Relaxed structures from a DFT study of these cases:
- Pt in place of one Ru atom in the top plane of the stepped Ru(10-15) surface
- Pt in place of one Ru atom 0.8 Å below the stepped Ru(10-15) surface
- Pt in place of one Ru atom 2.3 Å below the stepped Ru(10-15) surface
- Pt in place of one Ru atom 3.9 Å below the stepped Ru(10-15) surface

They can include metastable forms, forms that only their symmetry keeps from distorting, and reference structures, such as a clean host or a free molecule. Many lattices were held, and may come from another functional. Learned potentials proposed many of the starting structures, and made any amorphous part.

A slab (1 Pt and 77 Ru atoms), relaxed in rev-vdW-DF2 with the first 21 atoms held:
78
Lattice="12.5576 0 0 -0.8766 8.0795 0 0 0 23.3" pbc="T T F"
Ru 1.042 0.113 5.5
Ru 0.75 2.806 5.5
Ru 0.458 5.499 5.5
Ru 6.737 2.093 5.634
Ru 6.444 4.787 5.634
Ru 6.152 7.48 5.634
Ru 11.262 1.222 6.303
Ru 10.97 3.915 6.303
Ru 10.678 6.608 6.303
Ru 4.691 0.509 6.437
Ru 4.399 3.202 6.437
Ru 4.107 5.895 6.437
Ru 8.925 2.331 7.106
Ru 8.632 5.024 7.106
Ru 8.34 7.717 7.106
Ru 2.354 1.618 7.24
Ru 2.061 4.311 7.24
Ru 1.769 7.004 7.24
Ru 6.879 0.746 7.909
Ru 6.587 3.439 7.909
Ru 6.295 6.133 7.909
Ru 0.293 0.031 7.947
Ru 0.001 2.723 7.947
Ru -0.29 5.417 7.946
Ru 4.543 1.852 8.668
Ru 4.244 4.547 8.661
Ru 3.958 7.244 8.669
Ru 10.532 1.144 8.793
Ru 10.241 3.836 8.791
Ru 9.947 6.531 8.791
Ru 2.499 0.271 9.493
Ru 2.207 2.964 9.495
Ru 1.914 5.656 9.496
Ru 8.195 2.253 9.614
Ru 7.903 4.946 9.614
Ru 7.611 7.637 9.615
Ru 0.146 1.378 10.252
Ru -0.141 4.071 10.254
Ru -0.437 6.764 10.252
Ru 6.15 0.666 10.437
Ru 5.859 3.365 10.432
Ru 5.569 6.047 10.431
Ru 10.374 2.488 11.091
Ru 10.086 5.182 11.084
Ru 9.79 7.876 11.091
Ru 3.797 1.767 11.235
Ru 3.506 4.466 11.238
Ru 3.21 7.165 11.235
Ru 8.343 0.906 11.901
Ru 8.054 3.599 11.904
Ru 7.763 6.292 11.904
Ru 1.755 0.19 12.02
Ru 1.459 2.879 12.016
Ru 1.166 5.578 12.016
Ru 6.012 2.023 12.693
Ru 5.702 4.705 12.687
Ru 5.43 7.392 12.692
Ru 11.989 1.305 12.813
Ru 11.695 3.998 12.817
Ru 11.399 6.689 12.817
Ru 3.926 0.426 13.54
Ru 3.62 3.114 13.509
Ru 3.327 5.809 13.509
Ru 9.349 5.103 13.633
Ru 9.612 2.415 13.659
Ru 9.031 7.783 13.657
Ru 1.562 1.529 14.237
Ru 1.277 4.224 14.228
Ru 0.975 6.917 14.236
Ru 7.564 0.821 14.36
Ru 7.326 3.494 14.361
Ru 7.029 6.239 14.361
Ru 11.871 2.655 14.96
Ru 11.586 5.344 14.967
Ru 11.288 8.045 14.961
Ru 5.334 1.91 15.111
Ru 4.741 7.356 15.109
Pt 5.038 4.634 15.224

A slab (1 Pt and 77 Ru atoms), relaxed in rev-vdW-DF2 with the first 21 atoms held:
78
Lattice="12.5576 0 0 -0.8766 8.0795 0 0 0 23.3" pbc="T T F"
Ru 1.042 0.113 5.5
Ru 0.75 2.806 5.5
Ru 0.458 5.499 5.5
Ru 6.737 2.093 5.634
Ru 6.444 4.787 5.634
Ru 6.152 7.48 5.634
Ru 11.262 1.222 6.303
Ru 10.97 3.915 6.303
Ru 10.678 6.608 6.303
Ru 4.691 0.509 6.437
Ru 4.399 3.202 6.437
Ru 4.107 5.895 6.437
Ru 8.925 2.331 7.106
Ru 8.632 5.024 7.106
Ru 8.34 7.717 7.106
Ru 2.354 1.618 7.24
Ru 2.061 4.311 7.24
Ru 1.769 7.004 7.24
Ru 6.879 0.746 7.909
Ru 6.587 3.439 7.909
Ru 6.295 6.133 7.909
Ru 0.294 0.03 7.95
Ru -0.29 5.417 7.95
Ru 0.001 2.724 7.951
Ru 4.537 1.854 8.659
Ru 4.244 4.548 8.662
Ru 3.952 7.24 8.662
Ru 10.531 1.143 8.792
Ru 10.238 3.837 8.792
Ru 9.946 6.53 8.793
Ru 2.496 0.27 9.492
Ru 2.204 2.965 9.492
Ru 1.917 5.657 9.5
Ru 8.193 2.252 9.617
Ru 7.904 4.946 9.611
Ru 7.612 7.638 9.611
Ru 0.145 1.377 10.257
Ru -0.147 4.071 10.257
Ru -0.435 6.763 10.255
Ru 6.138 0.669 10.426
Ru 5.848 3.356 10.426
Ru 5.56 6.052 10.43
Ru 10.373 2.489 11.088
Ru 10.083 5.181 11.092
Ru 9.791 7.875 11.092
Ru 3.795 1.774 11.227
Ru 3.507 4.463 11.233
Ru 3.213 7.163 11.233
Ru 8.336 0.902 11.9
Ru 8.043 3.601 11.9
Ru 7.742 6.29 11.873
Ru 1.754 0.187 12.014
Ru 1.466 2.883 12.014
Ru 1.17 5.575 12.016
Ru 6.011 2.015 12.697
Ru 5.716 4.706 12.678
Ru 5.423 7.401 12.678
Ru 11.98 1.3 12.822
Ru 11.686 3.999 12.822
Ru 11.402 6.689 12.822
Ru 3.917 0.424 13.539
Ru 3.627 3.118 13.54
Ru 3.344 5.811 13.524
Ru 9.632 2.408 13.641
Ru 9.364 5.097 13.633
Ru 9.07 7.805 13.633
Ru 1.572 1.532 14.224
Ru 1.276 4.223 14.229
Ru 0.991 6.914 14.23
Ru 7.561 0.848 14.365
Ru 7.275 3.485 14.366
Pt 7.043 6.214 14.486
Ru 11.883 2.654 14.971
Ru 11.596 5.348 14.973
Ru 11.307 8.045 14.971
Ru 5.307 1.935 15.11
Ru 5.014 4.6 15.106
Ru 4.713 7.352 15.105

A slab (1 Pt and 77 Ru atoms), relaxed in rev-vdW-DF2 with the first 21 atoms held:
78
Lattice="12.5576 0 0 -0.8766 8.0795 0 0 0 23.3" pbc="T T F"
Ru 1.042 0.113 5.5
Ru 0.75 2.806 5.5
Ru 0.458 5.499 5.5
Ru 6.737 2.093 5.634
Ru 6.444 4.787 5.634
Ru 6.152 7.48 5.634
Ru 11.262 1.222 6.303
Ru 10.97 3.915 6.303
Ru 10.678 6.608 6.303
Ru 4.691 0.509 6.437
Ru 4.399 3.202 6.437
Ru 4.107 5.895 6.437
Ru 8.925 2.331 7.106
Ru 8.632 5.024 7.106
Ru 8.34 7.717 7.106
Ru 2.354 1.618 7.24
Ru 2.061 4.311 7.24
Ru 1.769 7.004 7.24
Ru 6.879 0.746 7.909
Ru 6.587 3.439 7.909
Ru 6.295 6.133 7.909
Ru 0.296 0.03 7.95
Ru 0.004 2.724 7.95
Ru -0.293 5.416 7.952
Ru 4.538 1.854 8.66
Ru 4.245 4.549 8.663
Ru 3.953 7.239 8.664
Ru 10.533 1.144 8.798
Ru 10.237 3.841 8.794
Ru 9.946 6.526 8.794
Ru 2.499 0.27 9.493
Ru 2.206 2.964 9.493
Ru 1.913 5.657 9.494
Ru 8.19 2.254 9.618
Ru 7.896 4.945 9.614
Ru 7.605 7.637 9.617
Ru 0.16 1.379 10.223
Ru -0.142 4.07 10.254
Ru -0.434 6.764 10.254
Ru 6.15 0.667 10.432
Ru 5.853 3.359 10.429
Ru 5.565 6.053 10.428
Ru 10.35 2.503 11.066
Ru 10.076 5.181 11.085
Ru 9.769 7.858 11.064
Ru 3.797 1.772 11.237
Ru 3.5 4.461 11.236
Ru 3.208 7.164 11.236
Ru 8.348 0.907 11.914
Ru 8.047 3.595 11.907
Ru 7.754 6.296 11.908
Ru 1.771 0.186 12.018
Ru 1.478 2.888 12.018
Ru 1.173 5.575 12.018
Ru 6.009 2.016 12.698
Ru 5.714 4.708 12.699
Ru 5.424 7.399 12.697
Pt 11.958 1.299 12.8
Ru 11.682 4.027 12.822
Ru 11.396 6.657 12.821
Ru 3.924 0.427 13.548
Ru 3.636 3.117 13.546
Ru 3.349 5.812 13.54
Ru 9.352 5.104 13.631
Ru 9.615 2.433 13.68
Ru 9.036 7.769 13.679
Ru 1.282 4.232 14.231
Ru 0.993 6.91 14.23
Ru 1.587 1.532 14.253
Ru 7.562 0.821 14.37
Ru 7.275 3.507 14.365
Ru 6.982 6.214 14.365
Ru 11.882 2.704 15.003
Ru 11.619 5.351 15.002
Ru 11.31 7.989 15.003
Ru 5.328 1.941 15.121
Ru 5.036 4.634 15.121
Ru 4.747 7.326 15.119

A slab (1 Pt and 77 Ru atoms), relaxed in rev-vdW-DF2 with the first 21 atoms held:
78
Lattice="12.5576 0 0 -0.8766 8.0795 0 0 0 23.3" pbc="T T F"
Ru 1.042 0.113 5.5
Ru 0.75 2.806 5.5
Ru 0.458 5.499 5.5
Ru 6.737 2.093 5.634
Ru 6.444 4.787 5.634
Ru 6.152 7.48 5.634
Ru 11.262 1.222 6.303
Ru 10.97 3.915 6.303
Ru 10.678 6.608 6.303
Ru 4.691 0.509 6.437
Ru 4.399 3.202 6.437
Ru 4.107 5.895 6.437
Ru 8.925 2.331 7.106
Ru 8.632 5.024 7.106
Ru 8.34 7.717 7.106
Ru 2.354 1.618 7.24
Ru 2.061 4.311 7.24
Ru 1.769 7.004 7.24
Ru 6.879 0.746 7.909
Ru 6.587 3.439 7.909
Ru 6.295 6.133 7.909
Ru 0.291 0.03 7.953
Ru -0.002 2.721 7.952
Ru -0.294 5.417 7.953
Ru 4.246 4.549 8.64
Ru 4.538 1.854 8.663
Ru 3.953 7.242 8.664
Ru 10.532 1.144 8.793
Ru 10.238 3.836 8.795
Ru 9.945 6.53 8.794
Ru 2.495 0.271 9.49
Ru 2.194 2.95 9.479
Ru 1.898 5.67 9.48
Ru 8.187 2.256 9.618
Ru 7.9 4.946 9.616
Ru 7.604 7.635 9.62
Ru 0.144 1.376 10.255
Ru -0.146 4.071 10.255
Ru -0.441 6.765 10.254
Ru 6.149 0.667 10.434
Ru 5.873 3.354 10.427
Ru 5.58 6.064 10.427
Ru 10.37 2.488 11.088
Ru 10.08 5.182 11.09
Ru 9.786 7.877 11.093
Ru 3.798 1.741 11.24
Pt 3.504 4.469 11.243
Ru 3.205 7.195 11.241
Ru 8.343 0.907 11.908
Ru 8.055 3.6 11.909
Ru 7.763 6.295 11.909
Ru 1.754 0.19 12.02
Ru 1.444 2.868 12.02
Ru 1.148 5.589 12.02
Ru 6.01 2.018 12.706
Ru 5.739 4.712 12.714
Ru 5.426 7.402 12.706
Ru 11.989 1.31 12.82
Ru 11.687 3.997 12.824
Ru 11.404 6.686 12.82
Ru 3.928 0.428 13.552
Ru 9.635 2.409 13.649
Ru 3.638 3.099 13.582
Ru 9.342 5.104 13.646
Ru 3.34 5.837 13.584
Ru 9.042 7.797 13.662
Ru 1.568 1.537 14.241
Ru 1.275 4.225 14.23
Ru 0.984 6.913 14.242
Ru 7.573 0.823 14.366
Ru 7.278 3.515 14.372
Ru 6.986 6.211 14.372
Ru 11.885 2.659 14.973
Ru 11.593 5.349 14.973
Ru 11.285 8.042 14.965
Ru 5.332 1.946 15.13
Ru 5.041 4.635 15.124
Ru 4.748 7.324 15.13
